Relaxed structures from a DFT study of Ru at the coincidence interface of Cu(111) with O-terminated α-quartz SiO2(0001)

They can include metastable forms and reference structures, such as a clean host or a free molecule. Learned potentials proposed many of the starting structures, and made any amorphous part.

A periodic cell (Cu86O36RuSi15), relaxed in r2SCAN with the first 21 atoms held:
138
Lattice="7.585 4.3792 0 -7.585 4.3792 0 0.9284 1.6236 25.1475" pbc="T T T"
Si -5.202 5.273 21.644
Si -0.145 5.273 21.644
Si 4.911 5.273 21.644
O -0.626 3.957 22.442
O 4.431 3.957 22.442
O 1.903 8.336 22.442
O -5.014 6.44 22.781
O 0.042 6.44 22.781
O 5.099 6.44 22.781
Cu -2.304 3.803 23.806
Cu 2.752 3.803 23.806
Cu 0.224 8.182 23.806
Cu 0.218 3.717 24.172
Cu -6.228 5.935 24.248
Cu -3.625 5.899 24.156
Cu -1.172 5.935 24.248
Cu 1.432 5.899 24.156
Cu 3.885 5.936 24.248
Cu 6.489 5.899 24.156
Cu -2.31 8.096 24.172
Cu 2.747 8.097 24.172
Cu -2.05 1.402 1.008
Cu 0.505 1.421 1.022
Cu -3.323 3.566 0.988
Cu 1.735 3.561 0.988
Cu -4.577 5.783 1.008
Cu -2.023 5.799 1.024
Cu 0.475 5.785 1.006
Cu 3.038 5.803 1.021
Cu -0.792 7.946 0.988
Cu -5.83 3.576 1.074
Cu -0.772 3.578 1.075
Cu 4.28 3.578 1.074
Cu -2.058 2.863 3.083
Cu 0.491 2.861 3.108
Cu 3.002 2.861 3.089
Cu -3.309 5.048 3.077
Cu 1.747 5.047 3.068
Cu 6.804 5.049 3.075
Cu -5.836 5.056 3.085
Cu -0.78 5.056 3.094
Cu 4.278 5.056 3.093
Cu -2.035 7.243 3.102
Cu 0.473 7.24 3.088
Cu 3.019 7.242 3.108
Cu -0.797 2.137 5.142
Cu 3.002 4.324 5.148
Cu -3.315 6.518 5.142
Cu 1.735 6.508 5.142
Cu 0.475 8.706 5.144
Cu 1.745 2.136 5.162
Cu -4.579 4.33 5.157
Cu -2.056 4.328 5.15
Cu 0.478 4.324 5.158
Cu 5.537 4.333 5.16
Cu -0.782 6.517 5.166
Cu 4.269 6.518 5.165
Cu 0.458 1.414 7.188
Cu -3.317 3.604 7.238
Cu -0.799 3.599 7.208
Cu 1.742 3.6 7.236
Cu 4.262 3.602 7.205
Cu -4.569 5.798 7.221
Cu -2.056 5.788 7.205
Cu 0.472 5.781 7.236
Cu 2.997 5.784 7.205
Cu 5.523 5.795 7.236
Cu -0.787 7.982 7.232
Cu 1.731 7.964 7.191
Cu -2.071 7.243 9.244
Cu -2.042 2.883 9.322
Cu 0.447 2.879 9.26
Cu 3.027 2.894 9.333
Ru -5.872 5.046 9.295
Cu -0.82 5.045 9.265
Cu 4.235 5.049 9.261
Cu -3.29 5.075 9.332
Cu 1.753 5.069 9.318
Cu 6.777 5.08 9.312
Cu 0.475 7.226 9.316
Cu 2.993 7.226 9.259
Cu 5.488 4.34 11.219
Cu 0.434 4.355 11.231
Cu -0.815 6.49 11.225
Cu 4.257 6.483 11.23
Cu 1.722 2.133 11.284
Cu -4.597 4.333 11.287
Cu -0.808 2.149 11.446
Cu -2.07 4.311 11.446
Cu 2.976 4.328 11.441
Cu 1.725 6.523 11.449
Cu -3.317 6.535 11.453
Cu 0.47 8.707 11.463
Cu 1.045 3.25 13.335
Cu -1.512 7.61 13.305
Cu 3.62 7.596 13.336
O -2.414 4.144 13.444
O 2.611 4.153 13.436
O 0.059 8.504 13.426
O -0.495 2.296 13.476
O -3.066 6.674 13.489
O 2.04 6.702 13.478
Si -2.666 5.412 14.417
Si 2.392 5.425 14.409
Si 7.449 5.398 14.403
O -6.343 5.75 15.19
O -1.301 5.797 15.213
O 3.764 5.786 15.205
O -3.822 5.029 15.486
O 1.221 5.067 15.47
O 6.286 5.057 15.479
Si -5.211 5.309 16.261
Si -0.162 5.328 16.263
Si 4.901 5.322 16.263
O -0.607 3.941 16.95
O 4.45 3.94 16.954
O 1.926 8.312 16.967
O -5.025 6.503 17.324
O 0.032 6.5 17.348
O 5.091 6.502 17.34
Si -1.552 3.225 18.056
Si 3.499 3.221 18.053
Si 0.973 7.601 18.067
O -2.504 4.335 18.732
O 2.547 4.333 18.729
O 0.021 8.715 18.735
O -0.607 2.5 19.14
O -3.144 6.873 19.139
O 1.914 6.874 19.152
Si -2.664 5.5 19.849
Si 7.45 5.503 19.85
Si 2.391 5.495 19.85
O -6.289 5.758 20.543
O -1.233 5.758 20.543
O 3.823 5.752 20.542
O -3.772 5.028 20.917
O 1.284 5.022 20.919
O 6.342 5.033 20.918

A periodic cell (Cu86O36RuSi15), relaxed in r2SCAN with the first 21 atoms held:
138
Lattice="7.585 4.3792 0 -7.585 4.3792 0 0.9284 1.6236 25.1475" pbc="T T T"
Si -5.202 5.273 21.644
Si -0.145 5.273 21.644
Si 4.911 5.273 21.644
O -0.626 3.957 22.442
O 4.431 3.957 22.442
O 1.903 8.336 22.442
O -5.014 6.44 22.781
O 0.042 6.44 22.781
O 5.099 6.44 22.781
Cu -2.304 3.803 23.806
Cu 2.752 3.803 23.806
Cu 0.224 8.182 23.806
Cu 0.218 3.717 24.172
Cu -6.228 5.935 24.248
Cu -3.625 5.899 24.156
Cu -1.172 5.935 24.248
Cu 1.432 5.899 24.156
Cu 3.885 5.936 24.248
Cu 6.489 5.899 24.156
Cu -2.31 8.096 24.172
Cu 2.747 8.097 24.172
Cu -2.05 1.404 1.007
Cu 0.506 1.423 1.02
Cu -3.321 3.566 0.989
Cu 1.736 3.563 0.988
Cu -4.578 5.784 1.008
Cu -2.024 5.799 1.022
Cu 0.475 5.786 1.005
Cu 3.037 5.804 1.02
Cu -0.792 7.945 0.989
Cu -5.831 3.576 1.075
Cu -0.773 3.578 1.073
Cu 4.28 3.578 1.074
Cu -2.055 2.863 3.085
Cu 0.492 2.864 3.107
Cu 3.001 2.863 3.092
Cu 6.805 5.05 3.075
Cu -5.838 5.059 3.084
Cu -3.31 5.05 3.074
Cu -0.779 5.058 3.086
Cu 1.748 5.052 3.067
Cu 4.279 5.058 3.087
Cu -2.037 7.242 3.103
Cu 0.473 7.243 3.092
Cu 3.021 7.244 3.107
Cu -0.792 2.137 5.143
Cu -2.054 4.33 5.143
Cu 3.006 4.333 5.143
Cu -3.322 6.513 5.145
Cu 1.741 6.521 5.143
Cu 0.473 8.71 5.147
Cu 1.742 2.14 5.165
Cu -4.583 4.335 5.154
Cu 0.481 4.335 5.154
Cu 5.535 4.329 5.155
Cu -0.785 6.515 5.162
Cu 4.274 6.519 5.163
Cu 0.47 1.41 7.203
Cu -3.323 3.615 7.22
Cu -0.789 3.607 7.193
Cu 1.751 3.612 7.227
Cu 4.257 3.598 7.2
Cu -4.585 5.798 7.241
Cu -2.063 5.793 7.201
Cu 0.484 5.802 7.23
Cu 2.997 5.794 7.203
Cu 5.532 5.781 7.228
Cu -0.784 7.978 7.227
Cu 1.731 7.982 7.206
Cu 0.49 2.865 9.233
Cu -0.806 5.083 9.238
Cu -2.079 7.25 9.239
Cu 3.014 2.88 9.326
Cu -5.876 5.045 9.258
Cu 4.216 5.037 9.26
Cu -3.314 5.098 9.334
Cu 1.747 5.083 9.325
Cu 6.825 5.052 9.319
Cu 2.971 7.245 9.255
Cu 0.488 7.258 9.326
Ru -2.033 2.875 9.356
Cu 1.684 2.09 11.225
Cu -4.658 4.336 11.227
Cu 0.385 4.328 11.204
Cu 5.459 4.337 11.209
Cu -0.851 6.48 11.216
Cu 4.183 6.464 11.283
Cu 2.921 4.294 11.435
Cu 0.415 8.683 11.442
Cu -0.855 2.15 11.515
Cu -2.132 4.285 11.494
Cu -3.361 6.527 11.468
Cu 1.674 6.511 11.471
Cu 1.045 3.242 13.308
Cu -1.492 7.627 13.302
Cu 3.551 7.648 13.346
O 2.609 4.153 13.43
O 0.079 8.526 13.434
O -0.504 2.307 13.501
O -2.454 4.163 13.464
O -3.049 6.7 13.498
O 2.012 6.693 13.492
Si -2.663 5.438 14.434
Si 2.394 5.416 14.413
Si 7.455 5.408 14.422
O 1.245 1.391 15.208
O -1.284 5.801 15.213
O 3.769 5.778 15.202
O -3.814 5.07 15.512
O 1.234 5.053 15.485
O 6.293 5.052 15.494
Si -5.211 5.325 16.279
Si -0.152 5.325 16.268
Si 4.901 5.32 16.267
O -0.609 3.941 16.954
O 4.448 3.938 16.959
O 1.93 8.319 16.97
O 5.087 6.503 17.343
O -5.038 6.51 17.354
O 0.043 6.498 17.352
Si -1.557 3.227 18.059
Si 3.498 3.229 18.065
Si 0.976 7.607 18.069
O -2.508 4.341 18.73
O 2.55 4.348 18.732
O 0.019 8.721 18.73
O -0.613 2.504 19.146
O -3.144 6.882 19.15
O 1.914 6.888 19.163
Si 7.448 5.506 19.85
Si -2.665 5.504 19.851
Si 2.391 5.507 19.855
O -6.29 5.758 20.544
O -1.232 5.758 20.543
O 3.824 5.76 20.546
O -3.771 5.029 20.919
O 1.286 5.026 20.922
O 6.341 5.03 20.918

A periodic cell (Cu86O36RuSi15), relaxed in r2SCAN with the first 21 atoms held:
138
Lattice="7.585 4.3792 0 -7.585 4.3792 0 0.9284 1.6236 25.1475" pbc="T T T"
Si -5.202 5.273 21.644
Si -0.145 5.273 21.644
Si 4.911 5.273 21.644
O -0.626 3.957 22.442
O 4.431 3.957 22.442
O 1.903 8.336 22.442
O -5.014 6.44 22.781
O 0.042 6.44 22.781
O 5.099 6.44 22.781
Cu -2.304 3.803 23.806
Cu 2.752 3.803 23.806
Cu 0.224 8.182 23.806
Cu 0.218 3.717 24.172
Cu -6.228 5.935 24.248
Cu -3.625 5.899 24.156
Cu -1.172 5.935 24.248
Cu 1.432 5.899 24.156
Cu 3.885 5.936 24.248
Cu 6.489 5.899 24.156
Cu -2.31 8.096 24.172
Cu 2.747 8.097 24.172
Cu -2.052 1.405 1.006
Cu 0.507 1.423 1.02
Cu -3.321 3.567 0.989
Cu 1.734 3.568 0.988
Cu -4.578 5.782 1.007
Cu -2.024 5.802 1.022
Cu 0.479 5.783 1.008
Cu 3.033 5.799 1.022
Cu -0.793 7.944 0.988
Cu -5.832 3.578 1.074
Cu -0.775 3.576 1.072
Cu 4.284 3.578 1.072
Cu -2.058 2.863 3.087
Cu 0.489 2.865 3.105
Cu 3.002 2.864 3.082
Cu 1.745 5.05 3.079
Cu -5.838 5.058 3.086
Cu -3.311 5.05 3.079
Cu -0.781 5.055 3.084
Cu 4.276 5.058 3.087
Cu 6.801 5.051 3.071
Cu -2.038 7.244 3.106
Cu 0.471 7.242 3.087
Cu 3.016 7.244 3.103
Cu -0.796 2.137 5.141
Cu -2.057 4.326 5.147
Cu 3.005 4.33 5.144
Cu -3.319 6.519 5.142
Cu 1.73 6.517 5.144
Cu 0.472 8.707 5.141
Cu 1.745 2.141 5.16
Cu -4.585 4.333 5.155
Cu 0.475 4.329 5.158
Cu 5.532 4.333 5.156
Cu -0.787 6.512 5.161
Cu 4.267 6.519 5.161
Cu 0.473 1.415 7.189
Cu -3.326 3.611 7.226
Cu -0.801 3.603 7.203
Cu 1.748 3.611 7.226
Cu 4.259 3.599 7.205
Cu -4.575 5.799 7.228
Cu -2.063 5.787 7.204
Cu 0.472 5.788 7.239
Cu 2.989 5.79 7.198
Cu 5.517 5.8 7.227
Cu -0.787 7.974 7.22
Cu 1.728 7.976 7.201
Cu 0.468 2.898 9.23
Cu -5.847 5.044 9.236
Cu 2.979 7.238 9.238
Cu -2.059 2.909 9.321
Cu 3.015 2.876 9.329
Cu 4.211 5.038 9.26
Cu -3.313 5.078 9.32
Cu -0.829 5.051 9.259
Cu 1.743 5.074 9.322
Cu -2.085 7.233 9.253
Cu 0.497 7.242 9.335
Ru 6.8 5.086 9.352
Cu 1.67 2.076 11.203
Cu -4.659 4.315 11.212
Cu 0.393 4.324 11.225
Cu -0.843 6.465 11.227
Cu 4.215 6.466 11.209
Cu 5.433 4.303 11.282
Cu -2.116 4.294 11.441
Cu 2.92 4.279 11.439
Cu -0.834 2.101 11.513
Cu -3.379 6.493 11.466
Cu 1.702 6.5 11.456
Cu 0.389 8.666 11.501
Cu 1.057 3.217 13.308
Cu -1.452 7.584 13.348
Cu 3.566 7.596 13.299
O -2.45 4.118 13.435
O 2.627 4.119 13.437
O -0.505 2.299 13.504
O -3.018 6.666 13.479
O 2.016 6.655 13.477
O 0.111 8.504 13.489
Si -2.656 5.39 14.409
Si 2.403 5.391 14.409
Si 7.463 5.41 14.438
O 1.249 1.416 15.221
O -1.277 5.753 15.193
O 3.775 5.766 15.197
O 1.245 5.031 15.487
O -3.816 5.05 15.488
O 6.301 5.057 15.509
Si -5.2 5.32 16.273
Si -0.144 5.307 16.262
Si 4.903 5.322 16.271
O -0.599 3.932 16.966
O 4.455 3.941 16.967
O 1.928 8.316 16.959
O 0.039 6.499 17.329
O 5.077 6.51 17.342
O -5.009 6.493 17.356
Si -1.558 3.224 18.063
Si 3.507 3.225 18.069
Si 0.973 7.6 18.056
O -2.506 4.343 18.731
O 2.548 4.336 18.735
O 0.02 8.712 18.729
O -0.621 2.493 19.149
O 1.912 6.875 19.147
O -3.134 6.887 19.16
Si 7.447 5.496 19.85
Si -2.663 5.504 19.853
Si 2.392 5.501 19.852
O -6.291 5.753 20.543
O -1.23 5.757 20.543
O 3.824 5.758 20.543
O -3.771 5.028 20.92
O 1.287 5.027 20.923
O 6.341 5.022 20.921

A periodic cell (Cu86O36RuSi15), relaxed in r2SCAN with the first 21 atoms held:
138
Lattice="7.585 4.3792 0 -7.585 4.3792 0 0.9284 1.6236 25.1475" pbc="T T T"
Si -5.202 5.273 21.644
Si -0.145 5.273 21.644
Si 4.911 5.273 21.644
O -0.626 3.957 22.442
O 4.431 3.957 22.442
O 1.903 8.336 22.442
O -5.014 6.44 22.781
O 0.042 6.44 22.781
O 5.099 6.44 22.781
Cu -2.304 3.803 23.806
Cu 2.752 3.803 23.806
Cu 0.224 8.182 23.806
Cu 0.218 3.717 24.172
Cu -6.228 5.935 24.248
Cu -3.625 5.899 24.156
Cu -1.172 5.935 24.248
Cu 1.432 5.899 24.156
Cu 3.885 5.936 24.248
Cu 6.489 5.899 24.156
Cu -2.31 8.096 24.172
Cu 2.747 8.097 24.172
Cu -2.055 1.408 1.007
Cu 0.505 1.425 1.022
Cu -3.324 3.568 0.988
Cu 1.732 3.568 0.989
Cu -4.581 5.784 1.007
Cu -2.026 5.803 1.024
Cu 0.476 5.786 1.006
Cu 3.031 5.803 1.022
Cu -0.796 7.945 0.99
Cu -5.835 3.58 1.073
Cu -0.776 3.579 1.075
Cu 4.281 3.579 1.075
Cu -2.062 2.867 3.088
Cu 0.484 2.868 3.112
Cu 2.995 2.864 3.087
Cu -5.843 5.061 3.088
Cu -3.316 5.054 3.074
Cu -0.783 5.063 3.087
Cu 1.74 5.053 3.075
Cu 4.27 5.061 3.089
Cu 6.794 5.056 3.073
Cu -2.044 7.247 3.112
Cu 0.466 7.246 3.089
Cu 3.012 7.247 3.104
Cu -0.806 2.146 5.149
Cu -2.059 4.338 5.142
Cu 2.992 4.328 5.144
Cu -3.33 6.517 5.149
Cu 1.726 6.522 5.142
Cu 0.46 8.716 5.143
Cu 1.734 2.139 5.168
Cu -4.59 4.338 5.153
Cu 0.47 4.338 5.163
Cu 5.52 4.339 5.161
Cu -0.791 6.525 5.17
Cu 4.263 6.522 5.16
Cu 0.449 1.422 7.206
Cu -3.316 3.62 7.21
Cu -0.806 3.611 7.21
Cu 1.729 3.602 7.234
Cu 4.247 3.601 7.208
Cu -4.595 5.796 7.245
Cu -2.068 5.8 7.208
Cu 0.464 5.802 7.244
Cu 2.984 5.782 7.187
Cu 5.512 5.804 7.245
Cu -0.808 7.998 7.233
Cu 1.705 7.996 7.187
Cu -2.037 2.893 9.334
Cu 0.442 2.877 9.255
Cu 3.009 2.877 9.327
Cu 4.23 5.035 9.274
Cu -5.909 5.078 9.272
Cu -3.307 5.101 9.329
Cu -0.829 5.062 9.268
Cu 1.726 5.054 9.317
Cu 6.784 5.098 9.322
Cu -2.084 7.256 9.255
Cu 0.442 7.277 9.321
Ru 2.967 7.254 9.266
Cu 1.705 2.14 11.231
Cu 0.418 4.362 11.233
Cu 5.492 4.351 11.231
Cu -0.821 6.497 11.234
Cu -4.63 4.392 11.269
Cu 4.264 6.489 11.274
Cu -2.085 4.335 11.444
Cu 2.964 4.327 11.437
Cu 0.431 8.712 11.433
Cu -0.799 2.163 11.471
Cu -3.336 6.557 11.471
Cu 1.739 6.555 11.483
Cu 1.046 3.255 13.318
Cu -1.464 7.63 13.319
Cu 3.552 7.63 13.347
O -2.462 4.157 13.426
O 2.619 4.157 13.424
O 0.099 8.549 13.422
O -0.513 2.329 13.504
O -3.022 6.704 13.5
O 1.994 6.689 13.516
Si -2.652 5.421 14.414
Si 2.397 5.411 14.421
Si 7.46 5.427 14.414
O 1.251 1.405 15.202
O -1.265 5.763 15.191
O 3.778 5.776 15.2
O 1.253 5.023 15.503
O 6.302 5.049 15.485
O -3.807 5.067 15.497
Si -5.203 5.327 16.267
Si -0.141 5.311 16.265
Si 4.911 5.318 16.262
O -0.601 3.938 16.969
O 4.459 3.937 16.959
O 1.932 8.323 16.959
O -5.024 6.507 17.346
O 0.043 6.504 17.331
O 5.094 6.5 17.339
Si -1.556 3.223 18.064
Si 3.506 3.227 18.061
Si 0.978 7.606 18.056
O -2.51 4.335 18.733
O 2.555 4.342 18.732
O 0.022 8.717 18.728
O -3.139 6.879 19.148
O 1.916 6.881 19.147
O -0.617 2.497 19.154
Si -2.665 5.501 19.85
Si 2.393 5.504 19.85
Si 7.448 5.498 19.85
O -6.291 5.755 20.544
O -1.233 5.755 20.543
O 3.823 5.761 20.546
O -3.771 5.029 20.921
O 1.286 5.029 20.919
O 6.341 5.023 20.92

A periodic cell (Cu86O36RuSi15, net moment 1.9 μB), relaxed in r2SCAN with the first 21 atoms held:
138
Lattice="7.585 4.3792 0 -7.585 4.3792 0 0.9284 1.6236 25.1475" pbc="T T T"
Si -5.202 5.273 21.644
Si -0.145 5.273 21.644
Si 4.911 5.273 21.644
O -0.626 3.957 22.442
O 4.431 3.957 22.442
O 1.903 8.336 22.442
O -5.014 6.44 22.781
O 0.042 6.44 22.781
O 5.099 6.44 22.781
Cu -2.304 3.803 23.806
Cu 2.752 3.803 23.806
Cu 0.224 8.182 23.806
Cu 0.218 3.717 24.172
Cu -6.228 5.935 24.248
Cu -3.625 5.899 24.156
Cu -1.172 5.935 24.248
Cu 1.432 5.899 24.156
Cu 3.885 5.936 24.248
Cu 6.489 5.899 24.156
Cu -2.31 8.096 24.172
Cu 2.747 8.097 24.172
Cu -2.051 1.403 1.005
Cu 0.506 1.42 1.019
Cu -3.322 3.563 0.986
Cu 1.734 3.563 0.986
Cu -4.579 5.782 1.006
Cu -2.024 5.8 1.02
Cu 0.477 5.781 1.005
Cu 3.035 5.801 1.02
Cu -0.793 7.942 0.985
Cu -5.831 3.576 1.072
Cu -0.774 3.576 1.072
Cu 4.281 3.575 1.072
Cu -2.057 2.86 3.084
Cu 0.489 2.859 3.103
Cu 2.998 2.86 3.084
Cu -3.312 5.047 3.072
Cu 1.745 5.047 3.07
Cu 6.801 5.047 3.07
Cu -5.837 5.055 3.084
Cu -0.782 5.055 3.084
Cu 4.275 5.053 3.085
Cu -2.039 7.241 3.102
Cu 0.47 7.239 3.082
Cu 3.017 7.241 3.104
Cu -0.795 2.13 5.139
Cu -2.054 4.323 5.143
Cu 0.477 4.323 5.149
Cu 3.001 4.323 5.143
Cu -3.319 6.513 5.135
Cu 1.733 6.51 5.137
Cu 0.473 8.702 5.136
Cu 1.744 2.132 5.158
Cu -4.579 4.327 5.154
Cu 5.532 4.327 5.153
Cu -0.785 6.511 5.157
Cu 4.27 6.513 5.157
Cu 0.466 1.406 7.188
Cu -3.318 3.602 7.229
Cu -0.8 3.587 7.198
Cu 1.74 3.594 7.227
Cu 4.258 3.597 7.199
Cu -4.579 5.792 7.228
Cu -2.061 5.785 7.195
Cu 0.469 5.78 7.226
Cu 2.989 5.786 7.195
Cu 5.523 5.789 7.234
Cu -0.792 7.978 7.217
Cu 1.731 7.973 7.188
Cu 0.452 2.85 9.24
Cu -5.878 5.045 9.235
Cu -0.828 5.031 9.243
Cu 4.218 5.049 9.25
Cu -2.078 7.24 9.236
Cu 2.974 7.244 9.24
Cu -2.048 2.87 9.321
Cu 3.018 2.874 9.32
Cu -3.306 5.077 9.313
Cu 1.74 5.064 9.306
Cu 6.809 5.068 9.299
Cu 0.482 7.25 9.288
Cu 1.708 2.106 11.228
Cu -4.624 4.339 11.219
Cu 0.414 4.315 11.208
Cu 5.455 4.349 11.206
Cu -0.825 6.452 11.204
Cu 4.22 6.485 11.222
Cu -2.102 4.308 11.429
Cu 2.955 4.298 11.43
Cu 1.722 6.483 11.443
Cu -0.834 2.152 11.478
Cu -3.33 6.53 11.455
Ru 0.429 8.671 11.505
Cu 1.026 3.246 13.311
Cu -1.428 7.637 13.297
Cu 3.558 7.62 13.315
O 2.609 4.13 13.43
O -2.475 4.171 13.421
O -3.003 6.722 13.481
O 2.014 6.666 13.491
O 0.135 8.571 13.539
O -0.548 2.345 13.552
Si -2.664 5.439 14.404
Si 2.394 5.393 14.414
Si 7.445 5.483 14.495
O -1.282 5.772 15.196
O 3.767 5.76 15.205
O 1.226 1.472 15.282
O 1.236 5.033 15.491
O -3.834 5.095 15.475
O 6.29 5.06 15.539
Si -5.203 5.337 16.293
Si -0.154 5.313 16.263
Si 4.885 5.324 16.29
O 1.929 8.315 16.949
O -0.615 3.935 16.96
O 4.446 3.939 16.982
O 0.038 6.499 17.336
O -5.001 6.478 17.405
O 5.057 6.517 17.357
Si -1.569 3.232 18.066
Si 3.506 3.23 18.094
Si 0.975 7.606 18.053
O 2.543 4.345 18.742
O -2.511 4.359 18.729
O 0.024 8.724 18.721
O -0.627 2.501 19.151
O -3.128 6.908 19.189
O 1.912 6.887 19.15
Si 7.446 5.503 19.848
Si -2.663 5.512 19.86
Si 2.391 5.513 19.857
O -6.292 5.757 20.544
O -1.228 5.757 20.544
O 3.824 5.766 20.546
O -3.77 5.027 20.923
O 1.289 5.034 20.927
O 6.34 5.024 20.916

A periodic cell (Cu86O36RuSi15, net moment 1.9 μB), relaxed in r2SCAN with the first 21 atoms held:
138
Lattice="7.585 4.3792 0 -7.585 4.3792 0 0.9284 1.6236 25.1475" pbc="T T T"
Si -5.202 5.273 21.644
Si -0.145 5.273 21.644
Si 4.911 5.273 21.644
O -0.626 3.957 22.442
O 4.431 3.957 22.442
O 1.903 8.336 22.442
O -5.014 6.44 22.781
O 0.042 6.44 22.781
O 5.099 6.44 22.781
Cu -2.304 3.803 23.806
Cu 2.752 3.803 23.806
Cu 0.224 8.182 23.806
Cu 0.218 3.717 24.172
Cu -6.228 5.935 24.248
Cu -3.625 5.899 24.156
Cu -1.172 5.935 24.248
Cu 1.432 5.899 24.156
Cu 3.885 5.936 24.248
Cu 6.489 5.899 24.156
Cu -2.31 8.096 24.172
Cu 2.747 8.097 24.172
Cu -2.049 1.405 1.006
Cu 0.507 1.424 1.02
Cu -3.32 3.566 0.988
Cu 1.736 3.566 0.987
Cu -4.577 5.784 1.006
Cu -2.019 5.803 1.02
Cu 0.479 5.786 1.005
Cu 3.037 5.801 1.02
Cu -0.792 7.946 0.988
Cu -5.828 3.579 1.073
Cu -0.772 3.578 1.072
Cu 4.283 3.579 1.072
Cu -2.054 2.864 3.085
Cu 0.494 2.866 3.104
Cu 3.003 2.863 3.085
Cu -5.835 5.06 3.083
Cu -3.307 5.051 3.071
Cu -0.777 5.057 3.084
Cu 1.748 5.052 3.071
Cu 4.281 5.059 3.085
Cu 6.806 5.051 3.071
Cu -2.036 7.245 3.104
Cu 0.475 7.245 3.085
Cu 3.023 7.243 3.104
Cu -0.786 2.137 5.139
Cu -4.577 4.333 5.148
Cu -2.048 4.328 5.141
Cu 3.009 4.329 5.138
Cu -3.316 6.516 5.141
Cu 1.742 6.516 5.142
Cu 0.48 8.708 5.142
Cu 1.75 2.139 5.161
Cu 0.484 4.332 5.154
Cu 5.541 4.331 5.154
Cu -0.778 6.515 5.156
Cu 4.278 6.518 5.159
Cu 0.476 1.411 7.195
Cu -3.317 3.612 7.218
Cu -0.79 3.604 7.194
Cu 1.751 3.608 7.228
Cu 4.268 3.602 7.199
Cu -4.579 5.797 7.232
Cu -2.056 5.789 7.197
Cu 0.482 5.792 7.234
Cu 3.005 5.792 7.196
Cu 5.537 5.793 7.226
Cu -0.779 7.978 7.224
Cu 1.735 7.98 7.199
Cu 0.459 2.868 9.238
Cu -5.874 5.048 9.249
Cu -0.818 5.051 9.247
Cu -2.065 7.244 9.241
Cu 2.989 7.249 9.239
Cu -2.045 2.885 9.289
Cu 3.029 2.887 9.315
Cu -3.306 5.085 9.311
Cu 1.765 5.082 9.309
Cu 4.244 5.05 9.251
Cu 6.809 5.074 9.299
Cu 0.498 7.258 9.32
Cu 1.747 2.097 11.215
Cu -4.625 4.339 11.216
Cu 5.482 4.332 11.224
Cu 0.441 4.373 11.213
Cu -0.812 6.491 11.217
Cu 4.233 6.482 11.218
Cu -2.1 4.339 11.427
Cu 2.971 4.308 11.438
Cu 1.733 6.524 11.45
Ru -0.793 2.155 11.495
Cu -3.327 6.529 11.454
Cu 0.455 8.669 11.451
Cu 1.025 3.215 13.309
Cu -1.463 7.606 13.313
Cu 3.58 7.608 13.309
O -2.447 4.146 13.434
O 2.602 4.114 13.429
O -3.026 6.687 13.494
O 2.039 6.659 13.484
O 0.114 8.495 13.476
O -0.534 2.275 13.571
Si -2.645 5.413 14.416
Si 2.418 5.385 14.408
Si 7.477 5.362 14.471
O 3.812 5.733 15.173
O -6.311 5.771 15.213
O -1.253 5.763 15.183
O 1.27 5.045 15.504
O -3.786 5.061 15.514
O 6.333 5.015 15.558
Si -5.181 5.315 16.283
Si -0.131 5.315 16.262
Si 4.916 5.307 16.279
O -0.594 3.939 16.962
O 4.452 3.938 16.985
O 1.944 8.31 16.967
O 0.041 6.504 17.335
O 5.08 6.515 17.33
O -5.018 6.494 17.365
Si -1.556 3.229 18.055
Si 3.499 3.224 18.081
Si 0.978 7.603 18.061
O -2.506 4.345 18.727
O 2.538 4.335 18.741
O 0.026 8.718 18.728
O -0.622 2.496 19.145
O -3.144 6.885 19.171
O 1.911 6.878 19.156
Si 7.448 5.501 19.849
Si -2.664 5.5 19.855
Si 2.39 5.502 19.857
O -6.29 5.758 20.544
O -1.23 5.755 20.542
O 3.825 5.757 20.542
O -3.771 5.021 20.922
O 1.289 5.027 20.93
O 6.341 5.026 20.919
